Relaxed structures from a DFT study of RuO4 adsorbed on hydroxylated hexagonal La2O3(0001), with 10.0 OH per nm²

They can include metastable forms and reference structures, such as a clean host or a free molecule. Learned potentials proposed many of the starting structures, and made any amorphous part.

A slab (H12La36O64Ru), relaxed in r2SCAN+rVV10 with the first 45 atoms held:
113
Lattice="11.7859 0 0 -5.893 10.2069 0 0 0 29" pbc="T T F"
O 1.963 1.134 5
O 5.891 1.134 5
O 9.82 1.134 5
O -0.001 4.536 5
O 3.927 4.536 5
O 7.856 4.536 5
O -1.966 7.938 5
O 1.963 7.938 5
O 5.891 7.938 5
La -0.001 2.267 5.603
La 3.928 2.267 5.603
La 7.856 2.267 5.603
La -1.965 5.67 5.603
La 1.963 5.67 5.603
La 5.892 5.67 5.603
La -3.93 9.072 5.603
La -0.001 9.072 5.603
La 3.928 9.072 5.603
O 3.926 0 7.106
O 7.855 0 7.106
O 11.784 0 7.106
O 1.962 3.402 7.106
O 5.891 3.402 7.106
O 9.82 3.402 7.106
O -0.002 6.805 7.106
O 3.926 6.805 7.106
O 7.855 6.805 7.106
La 1.96 1.131 8.585
La 5.888 1.131 8.585
La 9.817 1.131 8.585
La -0.005 4.533 8.585
La 3.924 4.533 8.585
La 7.853 4.533 8.585
La -1.969 7.936 8.585
La 1.96 7.936 8.585
La 5.888 7.936 8.585
O -0.004 2.265 9.241
O 3.924 2.265 9.241
O 7.853 2.265 9.241
O -1.968 5.668 9.241
O 1.96 5.668 9.241
O 5.889 5.668 9.241
O -3.933 9.07 9.241
O -0.004 9.07 9.241
O 3.924 9.07 9.241
O 5.892 1.052 11.027
O 1.891 1.17 11.035
O 9.882 1.165 11.037
O 5.89 7.924 10.954
O 3.982 4.572 11.084
O 7.801 4.573 11.095
O -1.931 7.901 11.12
O 1.915 7.901 11.123
O -0.004 4.552 11.272
La 3.903 2.226 11.677
La 7.878 2.225 11.685
La -2.047 5.643 11.746
La 2.046 5.643 11.74
La 5.886 5.773 11.721
La -3.991 9.102 11.744
La -0.008 9.074 11.659
La 3.979 9.095 11.745
La -0.006 2.223 11.836
O 5.872 9.863 13.142
O 5.887 2.832 13.167
O 2.511 3.232 13.33
O 9.303 3.235 13.319
O -4.019 7.228 13.314
O 4.018 7.176 13.28
O 3.651 0.239 13.422
O 8.126 0.225 13.449
H 5.895 3.685 13.671
O -0.017 8.69 14.016
O -1.688 5.867 14.129
O 1.667 5.861 14.113
O 5.906 5.224 14.232
O 0.019 2.302 14.39
La 5.873 0.831 14.698
La 5.887 7.794 14.726
La 3.698 4.707 14.805
La 8.095 4.685 14.824
La 2.111 1.397 14.865
La 9.725 1.392 14.857
La -2.074 8.027 14.909
La 2.054 8.012 14.893
La -0.004 4.614 15.117
O 7.481 2.428 15.648
O 4.325 2.492 15.693
O 4.149 9.341 15.703
O -4.369 9.429 15.78
O 3.881 6.607 16.262
O 7.923 6.657 16.255
O 0.004 6.929 16.289
O -1.89 3.644 16.358
O 1.876 3.623 16.375
O -1.604 9.927 16.413
O 1.256 9.792 16.544
H 4.268 2.33 16.64
H 7.621 2.257 16.586
H 4.091 9.108 16.636
H -3.997 9.265 16.652
H 0.425 9.343 16.77
H 7.901 6.661 17.215
H 3.758 6.789 17.198
H 0.034 6.989 17.249
H 9.708 3.414 17.272
H 2.086 3.654 17.312
H -1.406 10.098 17.339
O 8.914 1.095 17.664
O 2.65 8.518 18.297
Ru 2.19 10.131 18.611
O 6.436 0.211 18.916
O 8.776 0.196 20.138

A slab (H12La36O64Ru), relaxed in r2SCAN+rVV10 with the first 45 atoms held:
113
Lattice="11.7859 0 0 -5.893 10.2069 0 0 0 29" pbc="T T F"
O 1.963 1.134 5
O 5.891 1.134 5
O 9.82 1.134 5
O -0.001 4.536 5
O 3.927 4.536 5
O 7.856 4.536 5
O -1.966 7.938 5
O 1.963 7.938 5
O 5.891 7.938 5
La -0.001 2.267 5.603
La 3.928 2.267 5.603
La 7.856 2.267 5.603
La -1.965 5.67 5.603
La 1.963 5.67 5.603
La 5.892 5.67 5.603
La -3.93 9.072 5.603
La -0.001 9.072 5.603
La 3.928 9.072 5.603
O 3.926 0 7.106
O 7.855 0 7.106
O 11.784 0 7.106
O 1.962 3.402 7.106
O 5.891 3.402 7.106
O 9.82 3.402 7.106
O -0.002 6.805 7.106
O 3.926 6.805 7.106
O 7.855 6.805 7.106
La 1.96 1.131 8.585
La 5.888 1.131 8.585
La 9.817 1.131 8.585
La -0.005 4.533 8.585
La 3.924 4.533 8.585
La 7.853 4.533 8.585
La -1.969 7.936 8.585
La 1.96 7.936 8.585
La 5.888 7.936 8.585
O -0.004 2.265 9.241
O 3.924 2.265 9.241
O 7.853 2.265 9.241
O -1.968 5.668 9.241
O 1.96 5.668 9.241
O 5.889 5.668 9.241
O -3.933 9.07 9.241
O -0.004 9.07 9.241
O 3.924 9.07 9.241
O 5.892 1.052 11.027
O 1.891 1.17 11.035
O 9.882 1.166 11.036
O 5.889 7.924 10.954
O 3.982 4.571 11.084
O 7.801 4.573 11.095
O -1.931 7.901 11.12
O 1.914 7.901 11.123
O -0.004 4.552 11.271
La 3.903 2.226 11.677
La 7.878 2.225 11.685
La -2.047 5.643 11.747
La 2.046 5.643 11.74
La 5.886 5.773 11.721
La -3.992 9.102 11.743
La -0.009 9.074 11.659
La 3.978 9.096 11.745
La -0.006 2.223 11.836
O 5.871 9.865 13.141
O 5.886 2.833 13.166
O 2.511 3.232 13.329
O 9.302 3.234 13.319
O -4.02 7.229 13.313
O 4.018 7.174 13.279
O 3.65 0.238 13.422
O 8.126 0.224 13.448
H 5.895 3.686 13.671
O -0.018 8.69 14.015
O -1.688 5.867 14.13
O 1.665 5.861 14.112
O 5.906 5.223 14.232
O 0.019 2.302 14.391
La 5.873 0.83 14.698
La 5.886 7.793 14.726
La 3.698 4.707 14.804
La 8.095 4.683 14.825
La 2.111 1.397 14.865
La 9.725 1.391 14.857
La -2.075 8.027 14.909
La 2.053 8.011 14.893
La -0.004 4.614 15.119
O 7.481 2.426 15.649
O 4.326 2.493 15.692
O 4.148 9.339 15.702
O -4.371 9.429 15.779
O 3.88 6.606 16.261
O 7.922 6.658 16.254
O 0.004 6.93 16.29
O -1.891 3.643 16.36
O 1.877 3.623 16.375
O -1.607 9.929 16.411
O 1.253 9.79 16.543
H 4.268 2.329 16.638
H 7.621 2.255 16.587
H 4.091 9.106 16.635
H -3.997 9.267 16.651
H 0.422 9.34 16.769
H 7.9 6.662 17.215
H 3.755 6.785 17.198
H 0.038 6.993 17.25
H 9.708 3.413 17.273
H 2.088 3.655 17.312
H -1.406 10.096 17.337
O 8.913 1.09 17.665
O 2.645 8.514 18.299
Ru 2.185 10.127 18.612
O 6.431 0.209 18.914
O 8.768 0.191 20.14

A slab (H12La36O64Ru), relaxed in r2SCAN+rVV10 with the first 45 atoms held:
113
Lattice="11.7859 0 0 -5.893 10.2069 0 0 0 29" pbc="T T F"
O 1.963 1.134 5
O 5.891 1.134 5
O 9.82 1.134 5
O -0.001 4.536 5
O 3.927 4.536 5
O 7.856 4.536 5
O -1.966 7.938 5
O 1.963 7.938 5
O 5.891 7.938 5
La -0.001 2.267 5.603
La 3.928 2.267 5.603
La 7.856 2.267 5.603
La -1.965 5.67 5.603
La 1.963 5.67 5.603
La 5.892 5.67 5.603
La -3.93 9.072 5.603
La -0.001 9.072 5.603
La 3.928 9.072 5.603
O 3.926 0 7.106
O 7.855 0 7.106
O 11.784 0 7.106
O 1.962 3.402 7.106
O 5.891 3.402 7.106
O 9.82 3.402 7.106
O -0.002 6.805 7.106
O 3.926 6.805 7.106
O 7.855 6.805 7.106
La 1.96 1.131 8.585
La 5.888 1.131 8.585
La 9.817 1.131 8.585
La -0.005 4.533 8.585
La 3.924 4.533 8.585
La 7.853 4.533 8.585
La -1.969 7.936 8.585
La 1.96 7.936 8.585
La 5.888 7.936 8.585
O -0.004 2.265 9.241
O 3.924 2.265 9.241
O 7.853 2.265 9.241
O -1.968 5.668 9.241
O 1.96 5.668 9.241
O 5.889 5.668 9.241
O -3.933 9.07 9.241
O -0.004 9.07 9.241
O 3.924 9.07 9.241
O 5.879 1.061 11.026
O 1.889 1.163 11.031
O 9.895 1.165 11.044
O 5.882 7.921 10.972
O 3.966 4.577 11.105
O 7.784 4.574 11.076
O -1.901 7.885 11.098
O 1.947 7.911 11.127
O -0.012 4.551 11.264
La 3.899 2.223 11.679
La 7.862 2.224 11.691
La 5.891 5.762 11.733
La -3.934 9.076 11.722
La 0.005 9.079 11.66
La 3.983 9.102 11.746
La -0.005 2.243 11.806
La -2.072 5.649 11.757
La 2.027 5.643 11.751
O 5.849 2.881 13.173
O -4.017 7.099 13.241
O 6.093 9.825 13.236
O 2.448 3.187 13.324
O 3.644 0.171 13.384
O 8.131 0.265 13.371
O 9.178 3.246 13.367
O 4.022 7.303 13.372
H 5.858 3.711 13.707
O 0.036 8.667 13.99
O 1.696 5.797 14.11
O -1.664 5.853 14.12
O -0.137 2.278 14.341
O 5.805 5.276 14.33
La 5.865 0.8 14.718
La 1.925 1.279 14.714
La 5.985 7.862 14.675
La 8.048 4.725 14.825
La 9.555 1.399 14.916
La 3.641 4.582 14.868
La 2.088 8.011 14.892
La -1.954 7.991 14.988
La -0.027 4.57 15.113
O 4.107 2.227 15.665
O 7.329 2.546 15.704
O 4.281 9.332 15.691
O -4.074 9.377 15.892
O -3.694 6.618 16.318
O 0.092 6.84 16.293
O 1.679 10.012 16.303
O 1.779 3.524 16.371
O -1.936 3.588 16.367
O -1.101 9.697 16.537
H 7.41 2.325 16.638
H 4.212 2.361 16.613
O 3.225 6.428 16.611
H 4.034 9.221 16.616
H -4.14 8.977 16.765
H 2.396 6.165 17.036
H 1 9.872 16.977
H -1.824 10.135 16.994
H -0.016 7.222 17.169
H 2.048 3.406 17.286
H 9.653 3.66 17.305
O 4.837 4.529 17.315
H 7.962 6.61 17.27
O 5.482 7.378 17.322
Ru 4.873 6.021 18.171
O 3.55 6.3 19.186
O 6.149 5.734 19.258

A slab (H12La36O64Ru), relaxed in r2SCAN+rVV10 with the first 45 atoms held:
113
Lattice="11.7859 0 0 -5.893 10.2069 0 0 0 29" pbc="T T F"
O 1.963 1.134 5
O 5.891 1.134 5
O 9.82 1.134 5
O -0.001 4.536 5
O 3.927 4.536 5
O 7.856 4.536 5
O -1.966 7.938 5
O 1.963 7.938 5
O 5.891 7.938 5
La -0.001 2.267 5.603
La 3.928 2.267 5.603
La 7.856 2.267 5.603
La -1.965 5.67 5.603
La 1.963 5.67 5.603
La 5.892 5.67 5.603
La -3.93 9.072 5.603
La -0.001 9.072 5.603
La 3.928 9.072 5.603
O 3.926 0 7.106
O 7.855 0 7.106
O 11.784 0 7.106
O 1.962 3.402 7.106
O 5.891 3.402 7.106
O 9.82 3.402 7.106
O -0.002 6.805 7.106
O 3.926 6.805 7.106
O 7.855 6.805 7.106
La 1.96 1.131 8.585
La 5.888 1.131 8.585
La 9.817 1.131 8.585
La -0.005 4.533 8.585
La 3.924 4.533 8.585
La 7.853 4.533 8.585
La -1.969 7.936 8.585
La 1.96 7.936 8.585
La 5.888 7.936 8.585
O -0.004 2.265 9.241
O 3.924 2.265 9.241
O 7.853 2.265 9.241
O -1.968 5.668 9.241
O 1.96 5.668 9.241
O 5.889 5.668 9.241
O -3.933 9.07 9.241
O -0.004 9.07 9.241
O 3.924 9.07 9.241
O 5.886 1.057 11.011
O 1.897 1.164 11.029
O 9.881 1.174 11.032
O 5.888 7.935 10.951
O 3.978 4.562 11.094
O 7.789 4.563 11.082
O -1.92 7.896 11.117
O 1.928 7.908 11.124
O -0.007 4.55 11.271
La 3.904 2.217 11.685
La 7.864 2.22 11.693
La -2.064 5.64 11.743
La 2.044 5.642 11.738
La 5.888 5.78 11.728
La -3.974 9.089 11.747
La -0.001 9.081 11.657
La 3.987 9.109 11.746
La -0.004 2.219 11.83
O 5.956 9.905 13.127
O 5.866 2.795 13.208
O 2.465 3.201 13.322
O 9.244 3.237 13.343
O -4.056 7.129 13.259
O 4.049 7.206 13.268
O 3.638 0.204 13.419
O 8.136 0.246 13.414
H 5.882 3.662 13.687
O 0.012 8.706 13.994
O 1.707 5.837 14.108
O -1.682 5.863 14.109
O 5.864 5.2 14.25
O -0.061 2.298 14.397
La 5.889 7.749 14.734
La 5.889 0.804 14.778
La 2.011 1.35 14.801
La 3.677 4.642 14.839
La 8.078 4.713 14.826
La 9.637 1.417 14.91
La -2.008 8.018 14.93
La 2.075 8.018 14.885
La -0.005 4.629 15.121
O 4.258 9.358 15.633
O 4.2 2.354 15.734
O 7.432 2.499 15.744
O -4.137 9.304 15.67
O 3.899 6.625 16.229
O 0.042 6.905 16.239
O 7.89 6.656 16.29
O 1.876 3.72 16.37
O -1.931 3.757 16.368
O 1.62 9.9 16.396
H 3.93 9.279 16.538
O -1.248 9.745 16.528
H -4.133 8.939 16.562
H 4.121 2.306 16.692
H 7.524 2.254 16.671
H 0.908 9.742 17.032
H -0.015 7.217 17.147
H -1.914 10.15 17.09
H 7.873 6.589 17.249
H 3.921 6.72 17.184
H -2.034 3.545 17.298
H 1.992 3.452 17.284
O 1.621 1.164 17.61
O 10.602 1.257 17.573
O 6.034 9.085 18.123
Ru 0.184 0.567 18.337
O 0.17 0.967 19.978

A slab (H12La36O64Ru), relaxed in r2SCAN+rVV10 with the first 45 atoms held:
113
Lattice="11.7859 0 0 -5.893 10.2069 0 0 0 29" pbc="T T F"
O 1.963 1.134 5
O 5.891 1.134 5
O 9.82 1.134 5
O -0.001 4.536 5
O 3.927 4.536 5
O 7.856 4.536 5
O -1.966 7.938 5
O 1.963 7.938 5
O 5.891 7.938 5
La -0.001 2.267 5.603
La 3.928 2.267 5.603
La 7.856 2.267 5.603
La -1.965 5.67 5.603
La 1.963 5.67 5.603
La 5.892 5.67 5.603
La -3.93 9.072 5.603
La -0.001 9.072 5.603
La 3.928 9.072 5.603
O 3.926 0 7.106
O 7.855 0 7.106
O 11.784 0 7.106
O 1.962 3.402 7.106
O 5.891 3.402 7.106
O 9.82 3.402 7.106
O -0.002 6.805 7.106
O 3.926 6.805 7.106
O 7.855 6.805 7.106
La 1.96 1.131 8.585
La 5.888 1.131 8.585
La 9.817 1.131 8.585
La -0.005 4.533 8.585
La 3.924 4.533 8.585
La 7.853 4.533 8.585
La -1.969 7.936 8.585
La 1.96 7.936 8.585
La 5.888 7.936 8.585
O -0.004 2.265 9.241
O 3.924 2.265 9.241
O 7.853 2.265 9.241
O -1.968 5.668 9.241
O 1.96 5.668 9.241
O 5.889 5.668 9.241
O -3.933 9.07 9.241
O -0.004 9.07 9.241
O 3.924 9.07 9.241
O 1.909 1.138 11.006
O 5.893 1.056 11.008
O 9.871 1.143 11.011
O 5.889 7.997 10.991
O 3.987 4.558 11.101
O 7.787 4.551 11.096
O -1.93 7.91 11.104
O 1.923 7.912 11.114
O -0.01 4.558 11.32
La 3.906 2.211 11.688
La 7.876 2.21 11.699
La -2.083 5.647 11.736
La 2.06 5.641 11.727
La 5.893 5.802 11.744
La -3.917 9.078 11.733
La -0.007 9.094 11.678
La 3.92 9.089 11.733
La -0.001 2.201 11.782
O 5.928 10.06 13.119
O 5.883 2.776 13.218
O -4.09 7.098 13.207
O 4.073 7.157 13.245
O 2.407 3.172 13.326
O 3.696 0.224 13.358
O 8.103 0.208 13.389
O 9.328 3.177 13.359
H 5.884 3.643 13.701
O -0.002 8.637 14.012
O -1.7 5.813 14.086
O 1.703 5.806 14.076
O -0.035 1.962 14.295
O 5.873 5.152 14.282
La 5.883 0.769 14.769
La 3.658 4.598 14.829
La 8.102 4.615 14.832
La 5.897 7.588 14.818
La 2.125 1.289 14.871
La -0.004 4.467 14.871
La 2.046 7.946 14.927
La 9.602 1.308 14.963
La -1.98 7.921 14.999
O -4.135 9.186 15.485
O 4.228 9.222 15.526
O 4.267 2.394 15.753
O 7.437 2.451 15.767
O 0.03 6.737 16.195
O -1.829 3.636 16.268
O 1.788 3.605 16.259
O 3.879 6.533 16.264
O 7.9 6.537 16.288
H -4.184 9.071 16.443
O 1.608 9.882 16.366
H 4.117 9.184 16.485
O -1.376 9.806 16.462
H 7.517 2.223 16.7
H 4.177 2.284 16.706
H 0.976 9.751 17.083
H 1.816 3.316 17.175
H -1.777 3.409 17.2
H 3.926 6.629 17.219
H 7.813 6.618 17.241
H 0.028 6.748 17.156
H -1.938 10.137 17.168
O 1.743 0.956 17.544
O 10.671 1.086 17.454
O 6.076 8.884 17.915
Ru 0.253 0.368 18.253
O 0.237 0.837 19.881
